Relaxed surfaces of BaAg2Zn3 (P6/mmm)

Miller indices refer to the conventional cell with roughly a = 5.7 Å, c = 4.3 Å. A slab's termination, or an adsorbate's site, needn't be the most stable one. Unless it was free, the lattice is the bulk crystal's, which may come from another functional.

A (10-10) slab (6 Ag, 3 Ba and 9 Zn atoms), relaxed in r2SCAN with the first 6 atoms held:
18
Lattice="4.4276 0 0 0 5.74 0 0 0 29.056" pbc="T T F"
Zn 2.214 0 12.871
Ba 0 2.87 12.871
Ag 0 0 14.528
Zn 2.214 1.435 15.357
Zn 2.214 4.305 15.357
Ag 0 2.87 16.185
Ba 0 0 7.786
Zn 2.214 2.87 8.255
Ag 0 2.87 9.689
Zn 2.214 1.305 10.336
Zn 2.214 4.435 10.336
Ag 0 0 11.203
Ba 0 0 17.834
Zn 2.214 2.87 17.838
Ag 0 2.87 19.858
Zn 2.214 1.385 20.156
Zn 2.214 4.355 20.156
Ag 0 0 20.911

A (10-10) slab (12 Ag, 6 Ba and 18 Zn atoms), relaxed in r2SCAN:
36
Lattice="7.2492 0 0 1.8408 7.0116 0 0 0 30.713" pbc="T T F"
Ba 7.245 0.021 7.961
Zn 3.623 0.032 8.367
Ag 2.317 1.882 9.662
Ag 6.756 5.168 9.658
Zn 4.208 6.114 10.441
Zn 4.872 0.934 10.453
Zn 7.097 2.648 10.517
Zn 1.981 4.401 10.504
Ag 4.538 3.524 10.79
Ag 7.247 0.018 11.264
Ba 2.332 1.75 12.873
Zn 5.917 1.808 12.919
Zn 3.173 5.211 12.891
Ba 6.748 5.283 12.864
Ag 1.848 7.011 14.529
Ag 4.538 3.507 14.588
Zn 7.064 2.643 15.305
Zn 4.761 0.876 15.357
Zn 2.057 4.382 15.357
Zn 4.299 6.122 15.408
Ag 6.825 5.257 16.125
Ag 2.266 1.754 16.184
Ba 7.189 0.003 17.84
Ba 4.615 3.482 17.849
Zn 0.94 3.554 17.822
Zn 5.446 6.956 17.794
Ag 2.275 1.735 19.449
Ag 6.825 5.241 19.923
Zn 2.132 4.364 20.209
Zn 4.265 6.116 20.196
Zn 4.65 0.819 20.26
Zn 7.155 2.651 20.272
Ag 4.607 3.597 21.055
Ag 9.045 6.883 21.051
Zn 5.898 1.721 22.346
Ba 2.277 1.732 22.752

A (11-20) slab (10 Ag, 5 Ba and 15 Zn atoms), relaxed in r2SCAN:
30
Lattice="4.4276 0 0 0 9.942 0 0 0 30.15" pbc="T T F"
Zn 2.214 7.38 8.371
Ba 0 0.005 9.058
Ag 0 6.409 9.334
Ag 0 3.405 9.546
Zn 2.214 4.871 9.54
Zn 2.214 2.434 10.779
Zn 2.214 7.514 10.917
Zn 2.214 0.044 11.953
Ag 0 1.6 12.154
Ag 0 8.423 12.168
Ba 0 5.018 12.258
Zn 2.214 2.547 13.58
Zn 2.214 7.489 13.647
Ba 0 0.028 15.075
Ag 0 3.285 15.075
Zn 2.214 4.972 15.075
Ag 0 6.678 15.075
Zn 2.214 7.489 16.503
Zn 2.214 2.547 16.57
Ba 0 5.018 17.892
Ag 0 1.6 17.996
Ag 0 8.423 17.982
Zn 2.214 0.044 18.197
Zn 2.214 7.514 19.233
Zn 2.214 2.434 19.371
Ag 0 3.405 20.604
Zn 2.214 4.871 20.61
Ag 0 6.409 20.816
Ba 0 0.005 21.092
Zn 2.214 7.38 21.779

A (11-21) slab (20 Ag, 10 Ba and 30 Zn atoms), relaxed in r2SCAN:
60
Lattice="7.2492 0 0 -0.8635 14.4727 0 0 0 27.8416" pbc="T T F"
Zn -0.822 14.405 8.51
Ba 4.724 2.256 8.689
Ba 4.573 9.406 8.806
Ag -0.216 4.606 9.225
Ag 2.172 7.054 9.238
Ag -0.353 11.882 9.242
Ag 1.737 14.161 9.209
Zn 4.287 13.195 9.332
Zn 1.047 2.184 9.359
Zn 4.536 5.818 9.392
Zn 0.913 9.503 9.376
Zn 2.301 4.479 10.215
Zn 2.16 11.744 10.232
Ag 2.74 2.077 11.457
Ag 4.856 4.289 11.505
Ba -0.075 6.874 11.482
Ag 2.403 9.31 11.548
Ag 4.536 11.584 11.477
Zn 0.09 3.218 11.598
Zn 3.613 6.914 11.604
Zn -0.274 10.418 11.558
Ba -0.428 14.073 11.639
Zn 3.204 14.165 11.557
Zn 5.177 1.89 12.671
Zn 4.829 9.173 12.667
Zn 2.942 0.726 13.921
Ag 0.399 1.878 13.929
Ba 2.704 4.282 13.921
Zn 6.329 4.282 13.921
Ag 5.009 6.686 13.912
Zn 2.466 7.837 13.92
Ag 0.023 9.094 13.908
Ba 2.273 11.518 13.921
Zn 5.897 11.518 13.921
Ag 4.522 13.943 13.934
Zn 0.232 6.674 15.171
Zn -0.284 13.864 15.174
Zn 1.796 1.649 16.237
Zn 5.318 5.346 16.243
Ba 4.973 8.963 16.203
Ag 0.552 4.275 16.336
Zn 1.341 8.871 16.284
Zn 4.819 12.619 16.284
Ag 2.142 13.726 16.294
Ba 5.484 1.69 16.36
Ag 2.668 6.487 16.385
Ag 0.009 11.452 16.364
Zn 3.107 4.085 17.627
Zn 2.385 11.293 17.609
Zn 0.873 2.746 18.449
Zn 4.361 6.38 18.483
Zn 0.258 9.842 18.51
Zn 3.632 13.534 18.466
Ag 3.236 1.51 18.603
Ag 5.625 3.958 18.616
Ag 2.808 8.876 18.633
Ag 4.898 11.155 18.599
Ba -0.028 13.631 19.035
Ba 0.685 6.308 19.153
Zn 5.367 8.632 19.332

A (21-30) slab (24 Ag, 12 Ba and 36 Zn atoms), relaxed in r2SCAN:
72
Lattice="8.8552 0 0 0 15.1867 0 0 0 27.0732" pbc="T T F"
Ba 0.009 5.415 7.95
Zn 2.215 13.329 8.329
Ag 4.44 2.121 8.894
Ag 8.845 2.101 8.896
Zn 2.217 0.677 9.145
Zn 6.637 0.624 9.234
Zn 2.187 7.97 9.22
Zn 6.666 7.996 9.211
Ba 0.026 10.758 9.273
Ba 4.397 10.759 9.319
Ag 4.447 14.334 9.301
Ag 8.828 14.316 9.281
Zn 2.193 3.21 10.009
Zn 6.665 3.219 9.968
Ag 4.432 7.396 10.399
Ag 8.848 7.478 10.543
Ag 4.431 4.451 10.616
Zn 6.641 13.54 10.651
Zn 2.196 5.841 10.813
Zn 6.66 5.836 10.81
Zn 2.215 13.615 10.912
Ag 8.853 4.309 11.086
Zn 2.24 8.695 11.685
Zn 6.612 8.69 11.7
Ba 0.009 1.063 11.912
Ba 4.418 1.144 11.905
Ag 8.831 12.834 12.019
Ag 4.453 12.875 12.038
Zn 2.215 11.323 12.241
Zn 6.638 11.332 12.2
Ag 8.852 9.824 12.58
Zn 2.226 3.848 12.717
Zn 6.626 3.851 12.714
Ag 4.428 9.829 12.675
Ba 4.428 6.473 13.483
Zn 6.647 14.026 13.473
Ba 0 6.544 13.59
Zn 2.219 14.178 13.6
Ag 0.001 3.188 14.398
Zn 2.199 9.167 14.359
Zn 6.653 9.169 14.356
Ag 4.425 3.194 14.494
Zn 6.643 1.694 14.833
Zn 2.21 1.685 14.873
Ag 0.025 0.142 15.036
Ag 4.404 0.183 15.054
Ba 8.846 11.874 15.168
Ba 4.437 11.954 15.161
Zn 2.185 4.327 15.373
Zn 6.668 4.322 15.389
Ag 4.425 8.708 15.987
Zn 6.643 14.589 16.162
Zn 2.233 7.181 16.263
Zn 6.623 7.176 16.26
Zn 2.213 14.664 16.422
Ag 4.42 5.539 16.53
Ag 0.004 8.566 16.457
Ag 0.004 5.621 16.674
Zn 2.237 9.798 17.105
Zn 6.62 9.807 17.064
Ba 4.454 2.26 17.8
Ba 8.825 2.258 17.754
Zn 2.209 12.394 17.839
Ag 0.019 13.87 17.772
Ag 4.401 13.888 17.792
Zn 2.238 5.021 17.862
Zn 6.614 5.047 17.853
Zn 6.644 12.34 17.928
Ag 0.013 10.896 18.18
Ag 4.417 10.916 18.178
Zn 6.643 14.875 18.744
Ba 4.437 7.602 19.123
